Relaxed structures: amorphous SiO2/HfO2 with an oxide layer of 75% Ge and 25% Eu

Each slab has the added oxide between SiO2 below and HfO2 above. Learned potentials melted, quenched and relaxed it. DFT then relaxed only its middle, for up to 12 steps.

A slab (Eu2Ge6Hf24O111Si24), relaxed in r2SCAN:
167
Lattice="10.5 0 0 0 10.5 0 0 0 29" pbc="T T F"
O 8.393 4.509 5.038
O 8.244 7.063 5.028
O 7.973 9.884 5.113
O 0.347 5.81 5.249
O 7.394 2.097 5.38
O 5.726 4.216 5.513
O 3.001 4.612 5.542
Si 9.213 5.822 5.564
O 9.852 1.128 5.716
Si 7.237 3.66 5.817
Si 8.248 0.815 5.889
Si 8.273 8.459 5.869
O 0.649 3.451 5.96
O 4.195 2.248 6.149
Si 1.443 4.853 6.053
Si 4.308 3.884 6.236
O 9.821 8.393 6.306
Si 0.405 1.994 6.596
O 1.873 1.411 6.847
O 1.326 9.439 7.116
Si 3.43 1.327 7.237
O 9.158 5.789 7.191
O 7.431 8.527 7.285
O 3.8 10.243 7.341
O 7.784 0.582 7.442
O 7.485 3.846 7.429
O 1.698 5.361 7.583
Si 0.031 8.687 7.709
O 4.382 4.26 7.84
O 3.086 7.684 7.904
O 10.147 2.132 7.992
Si 2.68 9.255 7.964
Si 8.338 4.94 8.287
Si 7.905 9.722 8.323
Si 1.965 6.646 8.522
O 0.535 7.417 8.579
O 3.798 1.893 8.709
O 9.495 9.501 8.653
Si 4.631 3.292 9.162
O 7.186 5.679 9.226
O 9.194 3.929 9.331
Si 10.441 2.805 9.416
O 2.288 9.899 9.466
O 7.138 9.698 9.723
O 1.184 3.788 9.765
O 5.851 2.572 10.04
O 2.283 6.139 10.018
O 0.5 1.378 10.135
O 4.628 4.682 10.09
Si 6.017 5.541 10.397
Si 1.749 0.441 10.627
Si 1.22 5.117 10.699
O 10.265 5.844 10.735
O 5.598 7.009 10.902
O 2.917 1.438 11.22
O 8.771 8.213 11.223
Si 7.72 9.445 11.227
O 8.617 0.242 11.626
Si 6.134 3.062 11.604
O 6.593 4.624 11.617
Ge 9.87 7.064 11.902
O 3.668 8.569 11.884
O 1.327 10.089 11.978
O 10.047 2.684 12.123
Si 5.186 7.993 12.133
O 6.401 9.125 12.144
O 1.626 4.639 12.187
O 7.381 2.325 12.298
Si 8.808 1.619 12.45
O 4.798 2.746 12.487
O 0.96 7.487 12.502
Si 3.532 1.74 12.694
Ge 2.159 8.746 12.784
O 8.819 6.159 13.014
Ge 0.883 3.361 13.113
O 3.884 0.476 13.598
O 2.347 2.484 13.629
O 5.093 7.236 13.552
O 9.177 1.22 13.944
O 0.354 3.932 14.648
O 2.445 8.658 14.584
Ge 8.835 6.452 14.708
O 10.216 7.385 15.03
O 2.654 5.974 15.093
Hf 4.286 7.073 15.327
O 7.38 7.175 15.444
Si 8.76 1.056 15.472
Eu 3.473 0.052 15.667
O 8.541 4.971 15.719
O 8.322 10.024 15.68
O 7.481 2.026 15.775
O 5.139 5.301 15.819
O 5.037 9.033 15.802
Eu 3.224 4.032 16.169
Hf 1.31 7.167 16.199
O 10.062 1.648 16.266
O 4.607 2.059 16.284
Hf 6.915 8.907 16.432
Hf 10.23 3.933 16.51
Hf 6.842 5.456 16.813
Ge 6.202 2.003 16.994
O 0.65 5.545 17.02
O 3.177 7.317 17.226
O 1.492 3.056 17.285
O 0.398 8.386 17.508
O 6.058 7.218 17.587
O 6.423 0.338 17.709
O 2.237 0.439 17.695
O 6.635 3.572 17.745
O 8.124 8.629 18.034
Hf 0.541 1.51 18.126
O 3.652 4.664 18.284
O 9.316 0.388 18.445
O 9.564 3.174 18.369
O 8.03 5.567 18.484
Ge 9.879 9.162 18.616
Hf 3.75 6.853 19.163
O 3.929 1.905 19.43
Hf 7.179 7.279 19.371
O 3.605 8.862 19.448
Hf 7.506 0.06 19.479
Hf 8.099 3.752 19.519
Hf 2.89 0.137 19.582
Hf 2.965 3.581 19.747
O 0.903 9.847 19.653
O 7.15 2.019 19.768
O 5.562 6.077 19.814
O 1.37 2.034 19.96
O 2.323 5.815 20.176
O 6.353 8.981 20.173
O 8.963 9.049 20.175
O 7.783 6.229 20.973
O 9.413 3.412 21.183
O 10.124 7.277 21.157
O 4.333 3.8 21.406
O 6.964 0.419 21.515
O 9.671 0.523 21.544
O 6.862 3.866 21.525
O 4.401 7.27 21.53
Hf 0.259 9.33 21.48
O 4.351 0.421 21.566
O 1.579 3.893 21.749
Hf 0.91 5.889 21.732
Hf 5.841 2.147 21.902
Hf 5.947 5.68 21.932
Hf 0.509 2.091 22.009
O 1.651 0.234 22.073
Hf 5.748 9.36 22.244
O 1.673 7.838 22.279
Hf 8.522 7.102 22.603
O 6.547 7.628 22.733
Hf 8.433 3.794 22.927
O 9.826 5.526 22.939
O 9.261 9.001 23.042
Hf 8.301 0.48 23.08
Hf 3.127 3.896 23.051
Hf 3.227 0.616 23.212
Hf 3.367 7.243 23.188
O 4.474 2.217 23.442
O 7.195 2.233 23.41
O 7.396 5.468 23.429
O 4.552 5.508 23.451
O 2.098 5.652 23.493
O 1.996 2.226 23.614
O 9.67 2.15 23.561
O 3.928 9.198 23.637
O 6.685 10.037 23.82

A slab (Eu2Ge6Hf24O111Si24), relaxed in r2SCAN:
167
Lattice="10.5 0 0 0 10.5 0 0 0 29" pbc="T T F"
O 4.413 2.258 5.126
O 3.94 5.146 5.176
O 2.058 3.404 5.315
O 4.41 7.723 5.43
O 5.436 10.142 5.517
O 2.868 0.084 5.586
O 1.858 6.798 5.585
O 9.622 7.086 5.634
Si 3.628 3.621 5.66
O 0.536 1.276 5.823
O 7.02 7.79 5.792
Si 4.308 0.776 5.874
Si 3.434 6.524 5.912
O 0.703 9.109 6.004
Si 5.616 8.594 6.081
Si 0.883 2.815 6.244
O 10.113 3.799 6.155
O 7.891 5.193 6.264
Si 0.564 7.515 6.262
Si 1.424 10.497 6.323
Si 8.194 6.815 6.385
Si 8.693 3.921 6.929
O 8.135 2.381 6.976
O 3.928 3.719 7.248
O 4.317 1.161 7.466
O 3.536 6.479 7.522
O 5.439 8.671 7.698
O 1.507 2.741 7.76
O 1.609 0.13 7.945
O 0.491 7.145 7.858
O 6.822 0.281 7.994
O 8.406 7.182 7.966
Si 4.563 2.6 8.203
Si 7.302 1.797 8.26
O 6.127 2.892 8.301
O 8.848 4.271 8.489
Si 1.221 1.483 8.747
Si 6.03 9.64 8.848
Si 9.74 7.282 8.904
O 10.155 1.482 8.971
Si 3.129 6.531 9.071
O 9.712 8.728 9.65
O 4.735 10.373 9.636
O 4.106 2.506 9.725
O 2.368 5.176 9.711
O 2.332 7.86 9.669
O 7.848 1.769 9.805
O 9.863 6.073 9.993
O 6.821 8.859 10.011
O 2.107 1.156 10.082
Si 9.082 4.633 10.057
O 4.347 6.346 10.205
Si 3.744 1.028 10.293
Si 9.37 1.773 10.342
O 9.76 3.304 10.778
O 7.767 4.924 10.96
Si 3.232 5.475 11.111
Si 9.827 9.356 11.156
O 9.76 0.504 11.283
Si 2.14 8.033 11.307
Si 6.951 8.6 11.623
O 0.733 8.758 11.705
O 4.045 0.919 11.864
O 3.342 8.915 11.897
O 3.853 4.311 12.02
O 2.309 6.537 11.958
O 6.701 7.057 12.035
O 8.508 8.915 12.003
Si 7.524 5.705 12.369
O 5.89 9.54 12.403
Si 4.33 9.987 12.57
O 8.858 5.929 13.226
O 6.55 4.736 13.326
Ge 4.758 4.268 13.512
O 5.327 2.687 13.965
O 3.956 10.202 14.122
O 7.987 1.933 14.46
O 4.094 5.408 14.589
Ge 7.032 3.314 14.779
O 0.707 2.407 15.028
O 1.045 9.906 14.953
O 2.806 7.703 15.114
Hf 9.358 5.965 15.152
Ge 2.656 9.441 15.223
Eu 9.839 0.811 15.286
O 5.663 7.707 15.429
O 0.558 5.171 15.627
O 8.083 4.553 15.678
Ge 4.212 6.807 15.684
Eu 5.22 1.022 15.839
O 8.689 7.573 15.958
Ge 1.218 3.614 16.138
O 6.059 3.291 16.269
O 3.623 10.071 16.53
O 6.944 10.225 16.483
O 2.925 3.632 16.558
Hf 6.977 8.134 16.903
O 9.472 0.289 17.403
O 4.082 6.298 17.367
O 0.463 3.196 17.7
Hf 7.186 4.272 17.73
O 6.677 6.343 17.805
O 5.206 0.968 18.067
O 1.923 8.562 18.127
O 1.862 0.593 18.248
O 7.792 2.437 18.172
Hf 3.516 4.535 18.241
Hf 7.567 0.47 18.305
O 9.029 5.268 18.329
O 5.431 8.671 18.337
O 1.623 5.451 18.44
Hf 0.308 9.833 18.54
Hf 3.626 9.791 18.584
O 8.159 8.726 18.651
O 5.489 3.917 18.802
Ge 0.084 4.531 18.917
O 3.235 3.006 19.499
Hf 5.228 7.044 19.552
Hf 1.522 1.944 19.746
Hf 5.13 2.031 19.749
Hf 8.792 7.045 19.675
Hf 1.82 7.169 19.657
O 0.026 8.226 19.72
O 3.644 5.798 20.002
O 3.56 8.28 19.956
O 0.13 0.461 20.14
O 6.772 0.705 20.119
O 3.635 0.608 20.165
O 0.192 3.322 20.154
O 0.003 5.905 20.207
O 7.01 6.231 20.238
O 1.774 1.84 21.797
O 5.275 1.838 21.795
O 8.776 1.838 21.795
O 1.774 7.091 21.805
O 5.274 7.089 21.799
O 8.779 7.088 21.802
O 1.777 4.565 21.997
O 5.275 4.564 21.996
O 8.778 4.563 21.995
O 1.777 9.813 21.994
O 5.277 9.812 21.992
O 8.781 9.811 21.994
Hf 0.028 0.427 22.281
Hf 3.527 0.427 22.28
Hf 7.029 0.426 22.279
Hf 0.027 5.679 22.289
Hf 3.526 5.679 22.288
Hf 7.028 5.676 22.286
Hf 1.776 3.091 23.383
Hf 5.276 3.089 23.381
Hf 8.777 3.089 23.381
Hf 1.777 8.344 23.387
Hf 5.277 8.342 23.384
Hf 8.779 8.341 23.385
O 7.027 1.797 23.749
O 0.024 1.795 23.754
O 3.529 1.796 23.751
O 0.027 4.236 23.811
O 3.525 4.237 23.811
O 7.027 4.237 23.809
O 0.025 7.046 23.763
O 3.532 7.048 23.759
O 7.024 7.048 23.754
O 0.029 9.488 23.81
O 3.526 9.489 23.807
O 7.029 9.489 23.806

A slab (Eu2Ge6Hf24O111Si24), relaxed in r2SCAN:
167
Lattice="10.5 0 0 0 10.5 0 0 0 29" pbc="T T F"
O 0.461 9.756 5.087
O 0.655 1.933 5.192
O 9.621 7.134 5.282
O 3.019 0.403 5.52
O 9.746 4.379 5.586
Si 1.363 0.512 5.696
Si 9.87 8.713 5.781
O 8.379 9.39 5.771
Si 10.28 2.947 6.177
Si 9.252 5.818 6.23
O 5.738 10.232 6.2
O 7.651 5.815 6.636
O 3.642 8.702 6.638
Si 4.124 10.233 6.577
O 8.962 2.128 6.715
O 4.944 6.432 6.714
Si 7.14 9.61 6.828
O 2.16 6.698 7.177
O 0.056 8.493 7.233
O 1.25 0.537 7.313
Si 3.674 7.267 7.349
Si 6.43 6.566 7.428
O 0.745 3.134 7.493
O 6.796 8.162 7.491
O 10.139 5.967 7.586
Si 0.728 7.141 7.829
O 7.773 0.113 7.941
O 4.055 0.388 8.071
Si 8.644 1.46 8.167
Si 0.999 1.764 8.35
O 6.143 5.999 8.95
O 3.961 7.389 8.944
O 10.059 1.362 9.011
O 2.356 2.074 9.158
O 7.682 2.31 9.2
Si 3.801 1.347 9.341
O 1.036 7.253 9.399
O 5.076 2.311 9.623
Si 5.16 6.901 9.917
Si 6.527 1.901 10.277
O 5.842 8.28 10.36
O 6.521 0.3 10.512
O 1.492 9.545 10.479
O 3.611 0.51 10.711
Si 0.801 8.091 10.721
O 9.712 8.325 10.928
O 4.681 6.057 11.21
O 0.03 5.333 11.251
Si 2.227 0.113 11.428
Si 6.209 9.468 11.363
O 1.243 1.391 11.606
O 6.787 2.577 11.731
O 9.346 0.251 11.881
Si 9.529 4.402 11.901
Si 9.049 9.178 12.113
O 1.427 7.613 12.153
O 7.5 8.951 12.156
O 9.725 2.861 12.278
O 8.034 4.781 12.341
Si 10.357 1.386 12.426
O 5.119 9.681 12.492
Si 4.793 5.798 12.808
Si 6.953 3.67 12.923
O 2.513 10.057 12.916
O 5.511 4.378 13.094
O 3.326 5.725 13.487
O 5.644 6.983 13.49
O 9.62 8.571 13.564
Ge 0.661 7.7 13.718
Ge 4.058 10.22 13.712
O 0.104 0.924 13.934
O 0.65 6.024 14.262
O 7.528 3.159 14.353
O 4.339 1.162 14.509
Ge 2.234 5.527 14.812
Si 5.647 7.884 14.84
O 4.084 8.673 14.764
O 6.696 9.063 14.848
O 1.33 8.679 15.031
Si 0.191 1.189 15.511
O 2.321 3.936 15.469
O 10.384 2.813 15.672
Eu 8.551 8.892 15.928
Ge 2.749 8.375 16.024
O 1.684 0.998 16.126
Eu 4.259 2.65 16.096
Ge 7.266 3.397 16.117
O 5.797 4.397 16.197
O 2.704 6.586 16.199
O 5.662 7.037 16.169
O 9.554 0.382 16.323
O 9.419 6.998 16.394
O 6.421 1.868 16.529
Ge 1.15 3.223 16.816
O 8.266 4.278 17.266
O 3.224 9.44 17.256
O 2.607 2.701 17.699
O 0.777 4.665 17.793
Hf 5.741 5.794 17.782
Hf 9.46 6.011 18.038
O 7.809 9.753 17.982
O 4.352 1.354 18.144
O 4.038 4.581 18.053
Hf 2.279 0.608 18.222
O 0.404 2.021 18.192
O 0.625 9.912 18.235
O 7.527 6.81 18.28
O 4.173 7.048 18.328
O 0.811 7.098 18.304
Hf 6.253 0.771 18.378
O 7.913 1.861 18.478
Hf 9.452 0.521 18.58
Hf 2.475 5.9 18.563
O 6.136 4.373 19.316
Hf 4.026 3.117 19.532
O 5.795 9.623 19.457
O 9.447 4.441 19.682
Hf 7.625 8.313 19.662
Hf 0.687 8.522 19.72
Hf 0.621 3.298 19.783
Hf 7.752 3.361 19.753
Hf 4.199 8.445 19.764
O 2.571 9.664 19.763
O 2.371 4.414 19.949
O 9.413 7.136 20.005
O 9.36 9.607 19.999
O 2.411 1.845 20.088
O 5.919 1.915 20.101
O 2.448 7.13 20.208
O 9.584 1.869 20.258
O 5.933 7.226 20.256
O 0.693 3.033 21.804
O 4.19 3.035 21.801
O 7.692 3.036 21.802
O 0.695 8.286 21.798
O 4.193 8.285 21.799
O 7.695 8.287 21.798
O 0.692 0.507 21.998
O 4.192 0.508 21.994
O 7.694 0.51 21.996
O 0.69 5.758 21.998
O 4.193 5.758 21.997
O 7.69 5.758 21.996
Hf 2.442 1.622 22.286
Hf 5.943 1.623 22.283
Hf 9.444 1.623 22.287
Hf 2.441 6.872 22.282
Hf 5.942 6.873 22.283
Hf 9.44 6.872 22.284
Hf 0.691 4.286 23.388
Hf 4.191 4.285 23.386
Hf 7.689 4.286 23.386
Hf 0.692 9.534 23.385
Hf 4.192 9.536 23.384
Hf 7.693 9.537 23.384
O 2.443 0.181 23.811
O 5.941 0.182 23.808
O 9.441 0.183 23.813
O 2.442 2.99 23.759
O 5.941 2.989 23.756
O 9.443 2.991 23.759
O 2.442 5.431 23.809
O 5.941 5.432 23.811
O 9.438 5.432 23.812
O 2.441 8.24 23.753
O 5.944 8.242 23.754
O 9.442 8.241 23.755

A slab (Eu2Ge6Hf24O111Si24), relaxed in r2SCAN:
167
Lattice="10.5 0 0 0 10.5 0 0 0 29" pbc="T T F"
O 3.448 8.718 5.088
O 0.634 7.739 5.243
O 6.03 9.548 5.218
O 8.596 8.468 5.577
O 4.009 0.845 5.685
O 7.993 0.663 5.85
Si 2.166 7.961 5.814
Si 4.506 9.771 5.8
O 9.42 3.087 5.968
O 2.666 6.396 6.04
Si 7.485 9.611 5.991
O 9.349 5.873 6.06
Si 9.773 7.464 6.133
O 10.472 0.589 6.234
O 3.148 3.468 6.152
Si 9.185 1.55 6.528
Si 3.411 1.947 6.747
Si 2.521 4.906 6.748
Si 9.834 4.478 6.774
O 0.948 4.583 6.922
O 1.863 9.152 6.929
Si 1.078 0.036 7.29
O 2.069 1.305 7.405
O 4.611 9.432 7.397
O 7.209 9.273 7.554
O 10.144 7.732 7.71
O 4.399 2.02 8.045
O 8.902 1.745 8.128
O 3.348 5.159 8.106
O 9.188 4.302 8.262
Si 5.838 8.989 8.352
O 0.243 10.16 8.63
O 5.655 7.423 8.74
Si 10.39 8.625 9.045
Si 9.008 3.003 9.185
Si 4.163 2.007 9.664
Si 3.579 4.883 9.662
O 5.84 9.851 9.682
O 1.138 7.919 9.798
O 5.138 5.128 9.879
O 9.113 8.737 10.03
O 3.315 3.335 10.056
O 7.702 3.335 10.072
O 5.689 1.934 10.229
O 10.284 3.107 10.225
Si 5.861 6.555 10.152
O 3.472 0.807 10.548
O 2.722 5.894 10.561
Si 6.269 0.505 10.697
O 7.308 5.92 10.667
O 7.867 0.497 10.88
Si 1.45 6.809 10.922
O 0.199 5.775 10.968
Si 7.505 4.42 11.269
Si 8.714 9.643 11.324
Si 10.376 4.248 11.406
O 5.201 7.349 11.356
O 10.123 10.266 11.904
O 5.469 0.129 12.084
O 8.908 4.307 12.107
Si 3.749 0.635 12.186
O 6.304 3.956 12.309
O 1.727 7.611 12.305
O 1.076 3.88 12.427
O 7.822 8.828 12.355
O 2.191 1.134 12.71
O 4.366 2.088 12.902
O 3.489 9.572 12.872
Eu 5.789 8.488 13.028
Si 5.659 2.902 13.333
Ge 1.598 2.589 13.437
Si 2.285 8.593 13.456
Ge 10.49 0.156 13.552
O 6.954 2.106 13.991
O 0.164 1.824 14.128
O 1.122 9.489 14.164
O 7.957 5.715 14.357
O 9.024 10.268 14.463
O 2.465 3.459 14.695
O 5.16 3.727 14.733
O 2.891 7.714 14.676
Ge 7.654 0.712 14.9
O 0.339 6.723 15.046
O 5.889 7.379 14.978
O 6.429 10.037 15.23
Ge 9.117 6.566 15.288
Si 3.75 3.658 15.629
Eu 7.399 3.992 15.732
O 8.304 1.852 16.104
Hf 1.926 6.812 16.159
O 8.541 7.971 16.333
O 3.614 5.114 16.4
Hf 6.393 8.359 16.42
O 9.146 5.242 16.479
O 3.853 2.381 16.67
O 4.356 7.621 17.219
O 1.083 8.074 17.498
O 8.13 10.278 17.731
O 5.697 3.753 17.847
O 1.212 5.601 17.755
Hf 9.196 1.607 17.906
O 8.236 3.478 17.925
O 6.543 6.65 17.944
O 0.137 0.101 17.993
Hf 9.588 8.785 18.011
O 5.512 9.816 17.955
O 0.242 3.079 18.056
Hf 4.647 5.638 18.19
Hf 9.746 4.891 18.284
Ge 4.236 2.5 18.407
Ge 4.359 8.596 18.705
O 9.473 6.876 18.764
O 3.414 4.009 18.991
O 2.745 1.604 19.056
O 3.326 6.73 19.261
Hf 1.358 6.957 19.342
O 2.934 9.309 19.285
Hf 6.895 10.312 19.384
Hf 1.454 0.032 19.52
O 7.97 1.584 19.544
Hf 1.571 3.301 19.532
Hf 6.957 3.477 19.495
O 8.128 8.741 19.616
O 5.417 1.823 19.658
Hf 7.479 6.794 19.698
O 8.316 4.968 19.879
O 0.568 5.092 20.043
O 5.728 5.226 19.991
O 5.575 8.509 20.037
O 0.367 8.745 19.951
O 0.383 1.687 20.112
O 1.514 3.414 21.644
O 6.764 3.403 21.645
O 1.516 6.902 21.638
O 6.765 6.906 21.642
O 1.516 10.405 21.643
O 6.766 10.4 21.644
O 4.239 3.403 21.837
O 9.487 3.408 21.835
O 4.24 6.903 21.834
O 9.49 6.906 21.831
O 4.24 10.402 21.835
O 9.492 10.408 21.837
Hf 0.104 1.659 22.127
Hf 5.355 1.652 22.128
Hf 0.107 5.157 22.125
Hf 5.355 5.154 22.127
Hf 0.107 8.654 22.122
Hf 5.358 8.652 22.128
Hf 2.77 3.405 23.226
Hf 8.02 3.405 23.228
Hf 2.771 6.902 23.223
Hf 8.024 6.903 23.225
Hf 2.771 10.402 23.225
Hf 8.022 10.403 23.226
O 1.478 1.66 23.597
O 6.727 1.654 23.598
O 1.479 5.16 23.6
O 6.73 5.157 23.598
O 1.48 8.654 23.594
O 6.73 8.655 23.601
O 9.172 8.653 23.647
O 3.918 1.651 23.65
O 9.168 1.656 23.653
O 3.92 5.153 23.651
O 9.171 5.155 23.65
O 3.92 8.652 23.651

A slab (Eu2Ge6Hf24O111Si24), relaxed in r2SCAN:
167
Lattice="10.5 0 0 0 10.5 0 0 0 29" pbc="T T F"
O 6.463 9.793 5.227
O 0.962 0.732 5.28
O 8.982 10.395 5.287
O 3.79 0.089 5.508
O 9.45 2.54 5.528
O 8.366 7.775 5.465
O 7.145 3.904 5.607
O 9.337 5.275 5.838
Si 7.912 9.303 5.806
Si 9.97 1.032 5.888
O 4.889 5.607 5.911
O 4.597 8.189 5.955
Si 2.286 0.317 6.144
Si 5.062 9.721 6.065
O 4.737 3.018 6.151
Si 8.681 3.822 6.175
Si 5.747 4.28 6.342
Si 9.066 6.73 6.519
Si 4.341 6.861 6.816
O 0.046 7.358 6.849
O 1.889 9.407 6.856
O 2.49 1.681 7.018
O 2.732 6.909 7.161
Si 3.699 2.698 7.34
Si 1.471 7.931 7.413
O 7.829 9.237 7.439
O 9.979 0.842 7.504
O 5.452 10.163 7.604
O 8.748 3.639 7.795
O 8.011 6.479 7.779
O 3.157 4.156 7.881
O 6.177 4.528 7.893
O 5.326 6.929 8.125
O 0.675 4.201 8.519
Si 6.609 5.971 8.5
Si 6.807 9.943 8.494
O 4.516 2.015 8.559
O 0.537 8.666 8.659
Si 0.026 10.242 8.661
O 7.282 0.968 8.861
Si 9.694 3.85 9.108
Si 2.174 4.397 9.158
O 1.298 0.461 9.36
O 9.331 10.297 9.748
O 9.621 2.359 9.75
O 6.76 9.036 9.83
Si 8.526 1.205 9.889
O 2.077 5.905 9.919
O 6.852 5.854 10.055
Si 3.951 2.01 10.153
O 2.804 3.244 10.194
O 2.501 8.677 10.21
O 9.512 4.861 10.325
Si 1.961 10.181 10.615
O 3.222 0.684 10.846
Si 1.999 7.279 10.875
O 5.265 2.045 11.153
O 7.881 1.436 11.338
O 4.696 5.402 11.431
Si 7.067 8.878 11.437
Si 6.221 5.951 11.532
O 0.459 7.349 11.547
O 8.671 8.834 11.798
O 0.83 9.88 11.811
Si 6.416 1.252 12.008
O 6.391 7.511 11.964
O 2.971 7.174 12.141
O 6.247 10.128 12.113
Eu 0.166 4.837 12.173
Si 10.232 8.7 12.303
O 7.018 4.976 12.528
Si 3.577 5.725 12.59
O 2.327 4.741 12.716
O 9.109 3.441 13.177
O 6.641 1.842 13.508
O 9.53 5.952 13.753
O 4.553 6.064 13.845
Ge 8.051 4.933 13.91
O 10.129 8.559 13.925
Ge 8.22 2.263 14.177
O 9.134 1 14.835
O 7.799 3.669 15.237
O 7.483 6.142 15.152
O 4.166 1.802 15.401
Hf 9.308 7.2 15.403
O 2.964 7.453 15.43
Ge 4.173 6.01 15.531
O 5.34 4.39 15.66
Eu 3.531 10.239 15.677
O 2.877 4.763 15.844
O 5.39 9.03 15.889
O 1.452 0.208 15.974
Ge 3.951 3.361 16.05
O 8.269 8.846 16.064
Hf 10.108 10.256 16.06
O 0.422 5.845 16.264
O 0.328 8.298 16.437
Ge 1.646 7.135 16.526
Hf 6.96 4.941 16.875
Ge 6.726 9.106 16.917
O 5.176 6.388 16.994
O 8.563 6.368 17.359
O 6.795 0.176 17.781
O 9.543 0.241 17.825
O 3.775 3.05 17.796
O 8.736 3.837 17.757
O 3.843 0.167 17.889
O 6.33 3.279 17.907
O 2.642 7.063 18
Hf 10.208 5.129 18.083
Hf 5.326 1.583 18.36
O 6.678 8.116 18.451
Hf 4.923 6.85 18.946
O 10.407 6.986 18.926
O 1.368 4.832 19.113
O 6.683 5.617 19.091
Hf 8.303 0.265 19.33
O 1.582 1.851 19.286
Hf 8.308 7.082 19.322
Hf 2.559 0.186 19.44
Hf 7.756 3.443 19.487
Hf 2.711 3.457 19.465
O 1.355 9.146 19.639
Hf 1.712 7.285 19.738
O 6.718 1.659 19.777
O 9.174 1.968 19.944
O 9.092 5.157 19.933
O 3.965 5.338 19.907
O 4.022 8.427 19.893
O 4.061 1.755 19.98
O 8.889 8.898 19.956
O 2.747 0.046 21.568
O 8 0.052 21.554
O 2.748 3.536 21.575
O 8 3.548 21.554
O 2.75 7.034 21.567
O 8.002 7.046 21.551
O 5.274 7.044 21.747
O 0.025 0.048 21.763
O 5.27 0.048 21.751
O 0.025 3.546 21.766
O 5.272 3.546 21.757
O 0.028 7.049 21.758
Hf 9.409 1.798 22.046
Hf 9.411 5.298 22.042
Hf 4.157 8.794 22.045
Hf 9.412 8.798 22.043
Hf 4.152 1.796 22.053
Hf 4.155 5.294 22.052
Hf 6.741 0.049 23.136
Hf 6.744 3.549 23.139
Hf 6.743 7.048 23.134
Hf 1.492 0.044 23.154
Hf 1.49 3.543 23.159
Hf 1.492 7.043 23.152
O 2.784 1.788 23.532
O 8.031 1.802 23.511
O 2.783 5.293 23.527
O 8.032 5.302 23.506
O 2.784 8.79 23.515
O 8.031 8.799 23.503
O 0.34 1.795 23.583
O 5.592 1.798 23.573
O 0.34 5.298 23.579
O 5.593 5.301 23.573
O 0.341 8.796 23.58
O 5.592 8.798 23.566
